Relaxed point defects in Zn3WN4 (Pmn21)

Each is one defect in a periodic cell, named by the atoms that it adds and removes. Nearby atoms may have rearranged, and its site needn't be the most stable one. Unless it was free, the lattice is the bulk crystal's, which may come from another functional.

Zr in place of one W atom (N80W19Zn60Zr, charge -2), loosely relaxed in r2SCAN:
160
Lattice="-13.0286 0 0 -6.5143 -5.6347 10.6161 -6.5143 11.2695 5.308" pbc="T T T"
W -13.028 -0.968 2.649
Zn -9.769 -0.964 2.648
Zn -3.259 -0.962 2.648
Zr -13.029 4.678 2.637
W -6.514 4.679 2.649
W -6.513 -0.965 2.657
Zn -14.663 1.888 2.661
Zn -11.388 1.884 2.662
Zn -8.139 1.866 2.66
Zn -4.88 1.866 2.66
Zn -9.785 4.664 2.659
Zn -3.249 4.663 2.658
N -13.027 0.788 3.266
N -6.511 0.802 3.277
N -14.711 3.714 3.306
N -11.349 3.712 3.307
N -8.037 3.783 3.272
N -4.994 3.782 3.274
N -6.514 6.452 3.274
N -13.029 6.603 3.317
N -9.754 0.913 3.452
N -3.268 0.914 3.452
N -16.301 6.609 3.456
N -9.756 6.611 3.454
Zn -14.67 -1.867 5.3
Zn -11.388 -1.867 5.305
Zn -8.144 -1.871 5.313
Zn -4.883 -1.87 5.315
W -16.287 0.944 5.311
W -9.767 0.943 5.31
Zn -6.515 0.941 5.316
Zn -13.027 0.951 5.296
Zn -11.378 3.75 5.258
Zn -14.679 3.752 5.258
Zn -8.163 3.766 5.296
Zn -4.867 3.764 5.3
W -16.294 6.595 5.315
Zn -13.027 6.596 5.266
W -9.764 6.596 5.313
Zn -6.517 6.578 5.302
Zn -17.904 9.393 5.304
Zn -14.66 9.384 5.296
Zn -11.392 9.385 5.296
Zn -8.149 9.394 5.305
N -16.288 -0.825 5.935
N -9.766 -0.825 5.934
N -14.743 1.818 5.933
N -11.311 1.817 5.932
N -8.227 1.844 5.921
N -4.8 1.842 5.92
N -16.297 4.831 5.944
N -9.76 4.832 5.944
N -17.845 7.48 5.93
N -14.758 7.482 5.946
N -11.298 7.483 5.946
N -8.215 7.482 5.93
N -16.281 10.446 5.922
N -9.773 10.447 5.922
N -13.03 -0.965 6.096
N -6.514 -0.963 6.107
N -13.029 4.667 6.1
N -6.516 4.67 6.101
N -19.542 10.304 6.092
N -13.027 10.302 6.101
Zn -17.924 -3.762 7.957
Zn -14.656 -3.761 7.959
Zn -11.408 -3.761 7.96
Zn -8.138 -3.763 7.955
W -13.028 -0.957 7.96
W -6.513 -0.958 7.974
Zn -16.283 -0.939 7.97
Zn -9.769 -0.938 7.969
Zn -17.921 1.874 7.953
Zn -14.648 1.872 7.952
Zn -11.407 1.873 7.951
Zn -8.135 1.874 7.953
W -19.544 4.676 7.962
Zn -16.282 4.689 7.959
W -13.028 4.674 7.95
Zn -9.773 4.689 7.959
Zn -17.929 7.503 7.952
Zn -14.648 7.499 7.958
Zn -11.416 7.501 7.957
Zn -8.135 7.501 7.952
N -17.983 -1.85 8.544
N -8.072 -1.851 8.545
N -6.514 0.827 8.545
N -14.569 -1.843 8.578
N -11.486 -1.842 8.576
N -13.028 0.811 8.582
N -17.998 3.797 8.579
N -14.573 3.791 8.578
N -11.483 3.791 8.576
N -8.059 3.796 8.581
N -19.545 6.446 8.584
N -13.03 6.443 8.581
N -21.089 9.417 8.578
N -17.996 9.417 8.581
N -14.567 9.418 8.585
N -11.487 9.418 8.586
N -16.283 0.969 8.745
N -9.773 0.969 8.744
N -16.292 6.597 8.755
N -9.772 6.597 8.755
Zn -19.542 -4.689 10.619
W -16.281 -4.686 10.612
Zn -13.027 -4.69 10.622
W -9.774 -4.685 10.612
Zn -17.922 -1.867 10.613
Zn -14.666 -1.875 10.615
Zn -11.391 -1.873 10.612
Zn -8.135 -1.865 10.612
Zn -19.541 0.906 10.625
Zn -13.024 0.939 10.621
W -16.28 0.965 10.613
W -9.776 0.965 10.613
Zn -21.182 3.762 10.614
Zn -17.913 3.763 10.612
Zn -14.667 3.761 10.607
Zn -11.398 3.762 10.605
Zn -19.543 6.585 10.617
W -16.286 6.594 10.616
Zn -13.027 6.576 10.609
W -9.773 6.595 10.616
N -17.821 -3.821 11.222
N -14.74 -3.796 11.24
N -11.314 -3.794 11.239
N -8.234 -3.82 11.221
N -19.543 -0.97 11.211
N -16.263 -0.802 11.221
N -9.794 -0.801 11.221
N -21.271 1.859 11.225
N -17.813 1.859 11.224
N -14.729 1.85 11.231
N -11.324 1.852 11.232
N -16.285 4.826 11.231
N -9.779 4.826 11.232
N -21.257 7.481 11.234
N -17.83 7.48 11.235
N -14.738 7.471 11.227
N -11.32 7.473 11.229
N -13.028 -0.968 11.397
N -19.547 4.686 11.401
N -13.032 4.676 11.404
Zn -21.135 1.876 13.279
Zn -17.953 1.875 13.277
Zn -14.648 1.871 13.262
Zn -11.406 1.869 13.264
Zn -22.811 4.694 13.265
W -19.546 4.696 13.268
Zn -16.287 4.694 13.265
W -13.031 4.68 13.268
N -21.097 3.835 13.885
N -17.996 3.833 13.885
N -14.574 3.798 13.885
N -11.49 3.796 13.886
N -13.031 6.448 13.885
N -19.545 6.466 13.891
N -22.804 6.598 14.053
N -16.286 6.598 14.052

Zr in place of one W atom (N80W19Zn60Zr, charge -1, atomic moments summing to 0.8 μB), loosely relaxed in r2SCAN:
160
Lattice="-13.0286 0 0 -6.5143 -5.6347 10.6161 -6.5143 11.2695 5.308" pbc="T T T"
Zn -9.767 -0.966 2.649
Zn -3.262 -0.964 2.648
Zn -14.672 1.866 2.646
W -6.513 4.686 2.648
W -13.028 -0.967 2.651
W -6.513 -0.961 2.662
Zn -11.379 1.864 2.65
Zn -8.135 1.867 2.659
Zn -4.886 1.867 2.655
Zr -13.023 4.637 2.707
Zn -9.756 4.667 2.655
Zn -3.269 4.664 2.656
N -13.027 0.798 3.262
N -6.511 0.808 3.28
N -14.745 3.699 3.329
N -11.3 3.695 3.331
N -8.029 3.786 3.277
N -4.997 3.785 3.278
N -6.513 6.459 3.278
N -13.033 6.58 3.328
N -9.771 6.607 3.449
N -9.751 0.918 3.451
N -3.271 0.92 3.451
N -16.286 6.603 3.453
Zn -14.668 -1.867 5.302
Zn -11.39 -1.867 5.307
Zn -8.144 -1.87 5.317
Zn -4.883 -1.869 5.319
W -16.287 0.948 5.312
Zn -13.028 0.948 5.295
W -9.768 0.948 5.312
Zn -6.515 0.94 5.318
Zn -14.685 3.762 5.294
Zn -11.377 3.761 5.299
Zn -8.156 3.768 5.304
Zn -4.871 3.766 5.305
W -16.294 6.6 5.319
Zn -13.033 6.603 5.287
W -9.766 6.6 5.315
Zn -6.518 6.576 5.307
Zn -17.904 9.398 5.305
Zn -14.658 9.39 5.301
Zn -11.396 9.389 5.301
Zn -8.149 9.399 5.304
N -16.286 -0.817 5.935
N -9.768 -0.817 5.935
N -14.739 1.828 5.933
N -11.317 1.828 5.933
N -8.229 1.846 5.924
N -4.799 1.844 5.923
N -16.297 4.837 5.949
N -9.761 4.836 5.944
N -17.844 7.481 5.929
N -11.302 7.481 5.949
N -8.218 7.482 5.93
N -16.279 10.446 5.925
N -9.775 10.445 5.924
N -14.76 7.483 5.952
N -13.03 -0.961 6.096
N -6.514 -0.961 6.111
N -13.031 4.668 6.099
N -6.514 4.672 6.103
N -19.542 10.305 6.096
N -13.027 10.305 6.107
Zn -17.923 -3.762 7.958
Zn -14.655 -3.762 7.96
Zn -11.408 -3.761 7.961
Zn -8.138 -3.764 7.957
W -13.027 -0.957 7.959
W -6.513 -0.959 7.977
Zn -16.283 -0.941 7.971
Zn -9.765 -0.94 7.971
Zn -17.923 1.869 7.959
Zn -14.649 1.871 7.96
Zn -11.406 1.871 7.959
Zn -8.132 1.87 7.96
W -19.544 4.678 7.964
Zn -16.287 4.693 7.972
W -13.03 4.675 7.959
Zn -9.771 4.694 7.97
Zn -17.93 7.505 7.957
Zn -14.652 7.503 7.97
Zn -11.413 7.504 7.966
Zn -8.135 7.504 7.959
N -8.068 -1.852 8.557
N -17.984 -1.85 8.557
N -14.567 -1.843 8.578
N -11.484 -1.841 8.575
N -13.027 0.812 8.581
N -6.513 0.821 8.563
N -18.001 3.794 8.58
N -14.574 3.793 8.579
N -11.483 3.793 8.577
N -8.059 3.795 8.58
N -19.545 6.448 8.585
N -13.031 6.445 8.583
N -21.089 9.422 8.58
N -17.997 9.421 8.583
N -14.568 9.421 8.591
N -11.487 9.421 8.591
N -16.283 0.966 8.749
N -9.772 0.966 8.749
N -16.294 6.599 8.76
N -9.771 6.6 8.759
Zn -19.542 -4.688 10.616
W -16.275 -4.688 10.611
Zn -13.027 -4.69 10.623
W -9.781 -4.688 10.61
Zn -17.93 -1.867 10.621
Zn -14.665 -1.874 10.612
Zn -11.389 -1.871 10.609
Zn -8.123 -1.865 10.621
Zn -19.541 0.884 10.64
Zn -13.024 0.941 10.619
W -16.276 0.962 10.615
W -9.777 0.962 10.616
Zn -21.181 3.757 10.613
Zn -17.914 3.757 10.612
Zn -14.668 3.761 10.611
Zn -11.395 3.762 10.608
Zn -19.542 6.581 10.619
W -16.289 6.594 10.62
Zn -13.028 6.575 10.615
W -9.771 6.595 10.619
N -17.817 -3.822 11.222
N -14.738 -3.792 11.242
N -11.317 -3.79 11.239
N -8.238 -3.821 11.219
N -16.267 -0.806 11.228
N -9.786 -0.806 11.229
N -21.268 1.85 11.229
N -17.814 1.85 11.227
N -14.729 1.849 11.233
N -11.322 1.85 11.234
N -16.289 4.823 11.232
N -9.775 4.824 11.232
N -21.255 7.482 11.236
N -17.832 7.482 11.237
N -14.74 7.472 11.23
N -11.318 7.473 11.231
N -19.54 -0.98 11.29
N -13.027 -0.966 11.398
N -19.547 4.68 11.404
N -13.031 4.673 11.407
Zn -21.141 1.879 13.271
Zn -17.954 1.874 13.267
Zn -14.65 1.873 13.262
Zn -11.403 1.872 13.263
Zn -22.81 4.694 13.265
W -19.546 4.693 13.269
Zn -16.288 4.691 13.265
W -13.031 4.676 13.27
N -21.095 3.825 13.887
N -18 3.819 13.887
N -14.576 3.796 13.887
N -11.487 3.793 13.888
N -13.03 6.445 13.885
N -19.545 6.461 13.895
N -22.803 6.596 14.054
N -16.288 6.594 14.053

Ag in place of one Zn atom (AgN32W8Zn23, charge -1), loosely relaxed in r2SCAN:
64
Lattice="6.5143 5.6347 -5.308 6.5143 -5.6347 -5.308 -6.5143 5.6347 -5.308" pbc="T T T"
Zn 3.269 4.683 -13.266
W 6.513 4.636 -13.239
N 4.955 3.772 -12.621
N 8.072 3.772 -12.622
N 3.243 6.585 -12.483
Zn 6.514 0.927 -10.634
W 3.284 0.953 -10.61
W 9.746 0.954 -10.611
Zn 4.861 3.732 -10.606
Zn 8.166 3.732 -10.606
Zn 1.647 3.783 -10.621
Zn -0.001 6.585 -10.61
W 3.26 6.587 -10.621
Zn 1.644 9.396 -10.636
N 4.844 1.814 -9.997
N 8.184 1.814 -9.997
N 3.273 4.833 -9.98
N 1.719 7.465 -10.002
N 1.896 1.944 -9.916
N 6.514 4.635 -9.888
N -0.001 4.674 -9.835
N -0.002 10.102 -9.749
Zn 3.244 -0.952 -7.957
W 6.513 -0.958 -7.959
Zn 4.896 1.873 -7.972
Zn 8.131 1.873 -7.971
W -0.001 4.68 -7.967
W 6.512 4.663 -8.018
Zn -1.628 7.507 -7.975
Zn 1.625 7.507 -7.974
Zn -1.618 1.872 -7.939
Zn 1.617 1.872 -7.938
Zn -3.261 4.701 -7.945
Zn 3.258 4.701 -7.945
N 0 0.813 -7.362
N 4.962 3.793 -7.356
N 8.063 3.794 -7.357
N -0.002 6.447 -7.359
N 4.97 -1.839 -7.337
N 8.057 -1.839 -7.338
N 6.514 0.805 -7.334
N -1.541 3.807 -7.333
N 1.538 3.808 -7.334
N 3.271 0.95 -7.174
N -3.267 6.615 -7.182
N 3.264 6.615 -7.182
Ag 6.517 -4.668 -5.354
Zn 4.865 -1.853 -5.312
Zn -0.001 0.922 -5.325
W 3.251 0.952 -5.312
Zn -1.648 3.774 -5.306
Zn 1.646 3.773 -5.306
Zn 4.868 3.761 -5.329
N 3.24 -0.802 -4.672
N 4.793 1.829 -4.694
N -1.713 1.85 -4.719
N 1.71 1.85 -4.718
N -3.267 4.812 -4.668
N 3.265 4.812 -4.668
N 4.619 -3.693 -4.61
N -0.001 4.665 -4.515
Zn -1.641 1.885 -2.682
Zn 1.637 1.884 -2.682
N -0.002 0.809 -2.275

Ag in place of one Zn atom (AgN32W8Zn23, atomic moments summing to 0.8 μB), loosely relaxed in r2SCAN:
64
Lattice="6.5143 5.6347 -5.308 6.5143 -5.6347 -5.308 -6.5143 5.6347 -5.308" pbc="T T T"
Zn 3.27 4.683 -13.27
W 6.517 4.643 -13.239
N 4.964 3.775 -12.626
N 8.071 3.775 -12.628
N 3.247 6.586 -12.487
W 3.307 0.94 -10.623
Zn 6.519 0.926 -10.636
W 9.729 0.938 -10.624
Zn 4.872 3.743 -10.612
Zn 8.164 3.743 -10.614
Zn 1.65 3.778 -10.629
Zn 0.004 6.579 -10.614
W 3.262 6.581 -10.624
Zn 1.649 9.393 -10.627
N 4.846 1.816 -10
N 8.192 1.817 -10
N 3.273 4.821 -9.991
N 1.722 7.465 -10.007
N 1.876 1.91 -9.942
N 6.519 4.65 -9.855
N 0.003 4.665 -9.839
N 0.003 10.15 -9.763
Zn 3.251 -0.952 -7.962
W 6.517 -0.961 -7.966
Zn 4.905 1.868 -7.963
Zn 8.13 1.868 -7.963
Zn -3.252 4.691 -7.96
W 0.004 4.674 -7.972
Zn 3.261 4.691 -7.959
W 6.518 4.673 -7.993
Zn -1.618 7.505 -7.977
Zn 1.624 7.505 -7.98
Zn -1.619 1.865 -7.935
Zn 1.626 1.866 -7.93
N 0.005 0.813 -7.355
N 4.977 3.796 -7.351
N 8.061 3.797 -7.352
N 0.003 6.442 -7.358
N 4.973 -1.843 -7.345
N 8.062 -1.841 -7.343
N 6.518 0.801 -7.338
N -1.538 3.795 -7.347
N 1.546 3.797 -7.346
N 3.276 0.95 -7.178
N -3.254 6.6 -7.187
N 3.259 6.601 -7.188
Ag 6.522 -4.623 -5.322
Zn 4.871 -1.86 -5.323
Zn 0.005 0.938 -5.323
W 3.26 0.946 -5.315
Zn -1.637 3.764 -5.318
Zn 1.643 3.765 -5.316
Zn 4.871 3.757 -5.321
N 3.25 -0.815 -4.684
N -1.71 1.842 -4.72
N 1.719 1.843 -4.719
N 4.8 1.83 -4.698
N -3.253 4.808 -4.679
N 3.26 4.807 -4.679
N 4.648 -3.729 -4.637
N 0.003 4.667 -4.523
Zn -1.648 1.89 -2.69
Zn 1.653 1.891 -2.689
N 0.003 0.846 -2.216

Ag in place of one Zn atom (AgN32W8Zn23, charge +1, atomic moments summing to 1.6 μB), loosely relaxed in r2SCAN:
64
Lattice="6.5143 5.6347 -5.308 6.5143 -5.6347 -5.308 -6.5143 5.6347 -5.308" pbc="T T T"
W 6.502 4.653 -13.263
N 4.962 3.781 -12.652
N 8.052 3.791 -12.642
N 3.25 6.597 -12.488
Zn 1.633 3.82 -10.658
W 3.256 0.954 -10.645
Zn 6.503 0.951 -10.604
W 9.764 0.955 -10.62
Zn 4.873 3.764 -10.617
Zn 8.158 3.759 -10.613
Zn 0.001 6.585 -10.615
W 3.254 6.597 -10.619
Zn 1.622 9.401 -10.615
N 1.679 1.88 -10.191
N 8.221 1.836 -9.999
N 4.78 1.85 -9.999
N 3.256 4.827 -10.001
N 1.713 7.478 -9.995
N -0.004 4.684 -9.829
N 6.515 4.657 -9.827
N -0.009 10.314 -9.82
Zn 3.265 -0.974 -7.969
W 6.512 -0.958 -7.968
Zn 9.777 -0.938 -7.98
Ag 1.625 1.849 -8.015
Zn -1.648 1.892 -7.977
Zn 4.905 1.871 -7.971
Zn 8.131 1.869 -7.97
W -0.019 4.703 -7.967
Zn 3.289 4.716 -7.975
W 6.515 4.665 -7.965
Zn -1.621 7.506 -7.963
Zn 1.625 7.505 -7.97
Zn -3.264 4.666 -7.943
N 8.064 -1.839 -7.379
N 4.983 -1.858 -7.339
N -0.119 0.771 -7.268
N 6.517 0.809 -7.336
N -1.536 3.791 -7.327
N 4.97 3.784 -7.343
N 8.051 3.781 -7.336
N 1.561 3.926 -7.295
N -0.011 6.463 -7.334
N -3.243 6.58 -7.201
N 3.262 6.606 -7.178
N 3.392 0.869 -7.107
Zn 6.476 -4.709 -5.334
Zn 4.879 -1.872 -5.313
Zn -0.004 0.943 -5.25
W 3.282 0.933 -5.265
Zn -1.649 3.768 -5.306
Zn 1.637 3.761 -5.282
Zn 4.873 3.76 -5.315
N 4.791 -3.797 -4.687
N 3.261 -0.834 -4.654
N -1.727 1.848 -4.685
N 1.713 1.841 -4.699
N 4.813 1.847 -4.667
N -3.275 4.832 -4.689
N 3.261 4.824 -4.693
N -0.018 4.681 -4.522
Zn -1.616 1.869 -2.657
Zn 1.623 1.869 -2.667
N 0.007 0.804 -2.053

Ag in place of one Zn atom (AgN32W8Zn23, charge +3), loosely relaxed in r2SCAN:
64
Lattice="6.5143 5.6347 -5.308 6.5143 -5.6347 -5.308 -6.5143 5.6347 -5.308" pbc="T T T"
W 6.539 4.676 -13.252
Zn 3.338 4.71 -13.219
N 5.001 3.75 -12.643
N 8.078 3.779 -12.64
N 3.264 6.617 -12.459
Zn 1.639 4.177 -10.75
W 3.278 0.948 -10.611
Zn 6.527 0.951 -10.609
W 9.731 0.961 -10.612
Zn 4.901 3.764 -10.644
Zn 8.166 3.766 -10.618
W 3.287 6.627 -10.601
Zn 0.01 6.671 -10.606
Zn 1.635 9.398 -10.641
N 4.777 1.818 -9.99
N 8.201 1.843 -9.99
N 3.293 4.831 -9.968
N 1.742 7.502 -9.989
N 1.537 1.8 -9.935
N 6.522 4.652 -9.831
N -0.028 4.752 -9.811
N 0.035 10.323 -9.826
N 0.958 2.331 -9.05
Zn -1.605 1.836 -7.973
Zn 8.145 1.869 -7.964
Zn -3.242 4.646 -7.955
W 0.054 4.613 -7.966
Zn 3.375 4.74 -7.965
W 6.534 4.656 -7.974
Zn -1.566 7.492 -7.95
Zn 1.628 7.508 -7.972
Zn 3.234 -0.914 -7.92
W 6.484 -0.935 -7.923
Zn 4.909 1.869 -7.94
N 4.954 -1.823 -7.321
N 8.071 -1.846 -7.35
N -0.048 0.764 -7.29
N 6.523 0.818 -7.309
N -1.478 3.8 -7.347
N 4.997 3.779 -7.319
N 8.082 3.791 -7.347
N 0.042 6.332 -7.324
N 3.243 6.573 -7.177
N 3.33 0.951 -7.112
Ag 1.808 2.623 -7.142
N -3.205 6.561 -7.143
Zn 6.208 -4.88 -5.447
Zn 4.865 -1.862 -5.303
Zn -0.007 0.924 -5.276
W 3.299 0.937 -5.259
Zn 4.894 3.742 -5.279
Zn -1.602 3.758 -5.31
Zn 1.66 3.825 -4.856
N 4.745 -3.771 -4.693
N -1.695 1.874 -4.678
N 1.715 1.863 -4.676
N -3.233 4.858 -4.688
N 3.267 -0.821 -4.648
N 4.819 1.84 -4.639
N 3.301 4.843 -4.641
N -0.052 4.725 -4.481
Zn -1.649 1.906 -2.658
Zn 1.614 1.859 -2.607
N -0.007 0.809 -2.076

Ag in place of one Zn atom (AgN32W8Zn23, charge +2, atomic moments summing to 2.4 μB), loosely relaxed in r2SCAN:
64
Lattice="6.5143 5.6347 -5.308 6.5143 -5.6347 -5.308 -6.5143 5.6347 -5.308" pbc="T T T"
W 6.494 4.644 -13.265
N 4.958 3.767 -12.649
N 8.048 3.792 -12.643
N 3.247 6.597 -12.484
Zn 1.644 3.802 -10.651
W 3.275 0.937 -10.642
Zn 6.514 0.95 -10.613
W 9.767 0.959 -10.618
Zn 4.878 3.762 -10.617
Zn 8.153 3.756 -10.618
Zn 0.005 6.583 -10.616
W 3.256 6.596 -10.615
Zn 1.618 9.397 -10.62
N 1.683 1.857 -10.145
N 4.789 1.84 -10.003
N 8.224 1.839 -10
N 3.257 4.821 -9.998
N 1.715 7.477 -9.994
N 0.005 4.68 -9.829
N 6.518 4.657 -9.824
N -0.007 10.307 -9.819
Zn 3.257 -0.985 -7.979
W 6.512 -0.958 -7.964
Zn 9.78 -0.939 -7.972
Zn -1.659 1.897 -7.98
Ag 1.583 1.88 -7.982
Zn 4.924 1.883 -7.979
Zn 8.131 1.87 -7.972
W -0.015 4.708 -7.967
Zn 3.302 4.731 -7.97
W 6.518 4.669 -7.96
Zn -1.625 7.505 -7.971
Zn 1.63 7.507 -7.972
N 8.063 -1.854 -7.37
N 4.978 -1.85 -7.337
N -0.139 0.764 -7.27
N 6.517 0.809 -7.336
N -1.537 3.802 -7.332
N 4.975 3.788 -7.341
N 8.053 3.781 -7.341
N 1.574 3.94 -7.285
N -0.01 6.468 -7.342
N 3.367 0.891 -7.16
N -3.242 6.575 -7.19
N 3.263 6.613 -7.174
Zn 6.471 -4.712 -5.328
Zn 4.886 -1.871 -5.313
Zn -0.018 0.934 -5.251
W 3.271 0.94 -5.281
Zn -1.645 3.762 -5.308
Zn 1.646 3.772 -5.271
Zn 4.873 3.763 -5.314
N 4.796 -3.793 -4.686
N 3.263 -0.823 -4.671
N -1.725 1.849 -4.681
N 1.713 1.839 -4.712
N 4.801 1.84 -4.684
N -3.269 4.82 -4.693
N 3.263 4.827 -4.686
N -0.015 4.678 -4.518
Zn -1.616 1.871 -2.653
Zn 1.617 1.867 -2.667
Zn 3.244 -0.968 -2.646
N 0.014 0.812 -2.045

V in place of one W atom (N32VW7Zn24, charge +3), loosely relaxed in r2SCAN:
64
Lattice="6.5143 5.6347 -5.308 6.5143 -5.6347 -5.308 -6.5143 5.6347 -5.308" pbc="T T T"
W 6.513 4.674 -13.278
N 4.958 3.813 -12.626
N 8.069 3.813 -12.627
N 3.264 6.577 -12.495
Zn 1.896 3.609 -10.828
Zn 1.607 9.436 -10.672
W 3.265 0.93 -10.639
W 9.762 0.929 -10.639
Zn 4.874 3.787 -10.601
Zn 8.154 3.787 -10.601
W 3.234 6.554 -10.641
Zn 6.514 1.054 -10.328
N 1.721 7.513 -10.055
N 1.715 1.83 -10.04
N 4.777 1.852 -10.001
N 8.251 1.852 -10.001
N 3.173 4.791 -9.982
N 6.514 4.667 -9.848
N 0 10.313 -9.829
N 0.001 5.573 -8.609
W 6.513 -0.99 -8.1
Zn -1.811 7.669 -8.069
Zn 1.81 7.669 -8.069
Zn 3.234 -0.913 -7.983
Zn 9.793 -0.913 -7.983
Zn -1.598 1.845 -8.01
Zn 1.597 1.845 -8.008
Zn 4.857 1.874 -7.951
Zn 8.171 1.875 -7.951
Zn -3.192 4.632 -7.952
Zn 3.191 4.632 -7.952
W 6.514 4.659 -7.985
N 0 6.424 -7.685
N 4.997 -1.867 -7.449
N 8.03 -1.867 -7.449
N 6.514 0.723 -7.379
N 0 0.794 -7.364
N 4.961 3.783 -7.375
N 8.067 3.784 -7.376
N -1.525 3.685 -7.279
N 1.526 3.685 -7.278
N 3.25 0.942 -7.186
N -3.205 6.563 -7.199
N 3.205 6.563 -7.199
V 0 4.503 -7.002
Zn 4.617 -2.026 -5.519
Zn 6.514 1.12 -5.362
Zn 4.906 3.8 -5.363
Zn 6.514 -4.709 -5.327
Zn 0 0.918 -5.344
W 3.278 0.919 -5.332
Zn -1.783 3.644 -5.22
Zn 1.782 3.644 -5.221
N 0 4.678 -4.761
N 4.799 -3.805 -4.733
N 3.34 -0.844 -4.674
N -1.729 1.754 -4.686
N 1.727 1.755 -4.684
N 4.793 1.878 -4.747
N -3.277 4.815 -4.69
N 3.276 4.815 -4.69
Zn -1.611 1.781 -2.674
Zn 1.61 1.78 -2.673
N -0.001 0.783 -2.035

V in place of one W atom (N32VW7Zn24, charge +2, atomic moments summing to 0.7 μB), loosely relaxed in r2SCAN:
64
Lattice="6.5143 5.6347 -5.308 6.5143 -5.6347 -5.308 -6.5143 5.6347 -5.308" pbc="T T T"
W 6.513 4.661 -13.281
N 4.957 3.802 -12.638
N 8.071 3.802 -12.638
N 3.258 6.576 -12.495
Zn 1.892 3.621 -10.808
Zn 1.614 9.422 -10.666
W 3.26 0.931 -10.632
W 9.767 0.931 -10.632
Zn 4.876 3.783 -10.61
Zn 8.151 3.783 -10.611
W 3.24 6.566 -10.636
Zn 0 6.662 -10.573
Zn 6.514 1.048 -10.422
N 1.71 1.836 -10.025
N 4.785 1.849 -10.004
N 8.243 1.849 -10.004
N 3.19 4.796 -9.983
N 1.741 7.519 -10.045
N 6.514 4.666 -9.849
N 0 10.312 -9.837
N 0.001 5.575 -8.729
W 6.513 -0.973 -8.088
Zn 3.231 -0.926 -7.984
Zn 9.797 -0.926 -7.985
Zn -1.599 1.845 -7.99
Zn 1.598 1.845 -7.989
Zn -3.186 4.64 -7.952
Zn 3.186 4.639 -7.952
W 6.514 4.665 -7.984
Zn -1.713 7.582 -8.011
Zn 1.712 7.582 -8.011
Zn 4.87 1.87 -7.945
Zn 8.158 1.87 -7.945
N 0 6.463 -7.697
N 4.999 -1.861 -7.432
N 8.028 -1.861 -7.433
N -0.001 0.782 -7.362
N 4.964 3.784 -7.375
N 8.064 3.785 -7.376
N 6.514 0.726 -7.337
N -1.532 3.69 -7.288
N 1.532 3.69 -7.289
N 3.256 0.941 -7.186
N -3.235 6.566 -7.185
N 3.235 6.566 -7.185
V 0 4.553 -7.144
Zn 4.621 -2.014 -5.499
Zn 4.899 3.787 -5.357
Zn 6.514 -4.707 -5.327
Zn 0 0.923 -5.342
W 3.273 0.931 -5.327
Zn -1.745 3.669 -5.249
Zn 1.745 3.669 -5.248
N 4.804 -3.8 -4.718
N 3.323 -0.839 -4.675
N -1.72 1.775 -4.69
N 1.719 1.776 -4.689
N 4.772 1.883 -4.737
N 0 4.695 -4.737
N -3.272 4.814 -4.691
N 3.271 4.814 -4.691
Zn -1.616 1.796 -2.681
Zn 1.615 1.796 -2.68
N -0.001 0.791 -2.039

V in place of one W atom (N32VW7Zn24, charge -2, atomic moments summing to 0.9 μB), loosely relaxed in r2SCAN:
64
Lattice="6.5143 5.6347 -5.308 6.5143 -5.6347 -5.308 -6.5143 5.6347 -5.308" pbc="T T T"
W 6.51 4.668 -13.284
N 4.967 3.788 -12.66
N 8.054 3.788 -12.66
N 3.269 6.599 -12.486
Zn 6.512 0.924 -10.657
W 3.259 0.952 -10.618
W 9.764 0.953 -10.618
Zn 1.599 3.771 -10.576
Zn 4.872 3.76 -10.627
Zn 8.154 3.76 -10.628
W 3.262 6.597 -10.62
Zn 1.646 9.396 -10.626
Zn 0.001 6.512 -10.549
N 1.717 1.824 -10.001
N 4.795 1.847 -9.986
N 8.23 1.848 -9.984
N 3.269 4.831 -10.012
N 1.723 7.485 -10.002
N 0.001 4.654 -9.847
N 6.513 4.676 -9.841
N -0.002 10.308 -9.847
Zn 3.256 -0.947 -7.963
Zn 9.767 -0.944 -7.965
Zn -1.599 1.936 -7.954
Zn 1.591 1.928 -7.957
Zn 4.891 1.872 -7.953
Zn 8.133 1.874 -7.951
Zn -3.204 4.681 -7.961
V -0.001 4.698 -7.981
Zn 3.199 4.682 -7.96
W 6.512 4.689 -7.972
Zn -1.578 7.462 -7.959
Zn 1.57 7.46 -7.955
W 6.512 -0.948 -7.938
N -0.004 0.787 -7.35
N -1.543 3.812 -7.359
N 1.539 3.805 -7.369
N 4.975 3.805 -7.354
N 8.05 3.807 -7.352
N 4.963 -1.84 -7.334
N 8.062 -1.84 -7.337
N 6.513 0.826 -7.325
N -0.007 6.442 -7.323
N 3.243 0.963 -7.179
N -3.269 6.611 -7.178
N 3.263 6.612 -7.176
Zn -1.6 3.778 -5.384
Zn 1.597 3.778 -5.391
Zn 6.511 -4.682 -5.307
Zn 4.914 -1.864 -5.263
Zn -0.003 0.953 -5.318
W 3.249 0.96 -5.312
Zn 4.865 3.76 -5.32
N 4.792 -3.811 -4.689
N 3.243 -0.805 -4.706
N 4.789 1.848 -4.699
N -1.711 1.852 -4.693
N 1.707 1.854 -4.697
N -3.25 4.819 -4.688
N 3.246 4.818 -4.69
N -0.001 4.678 -4.482
Zn -1.63 1.885 -2.666
Zn 1.625 1.885 -2.669
N -0.002 0.821 -2.038
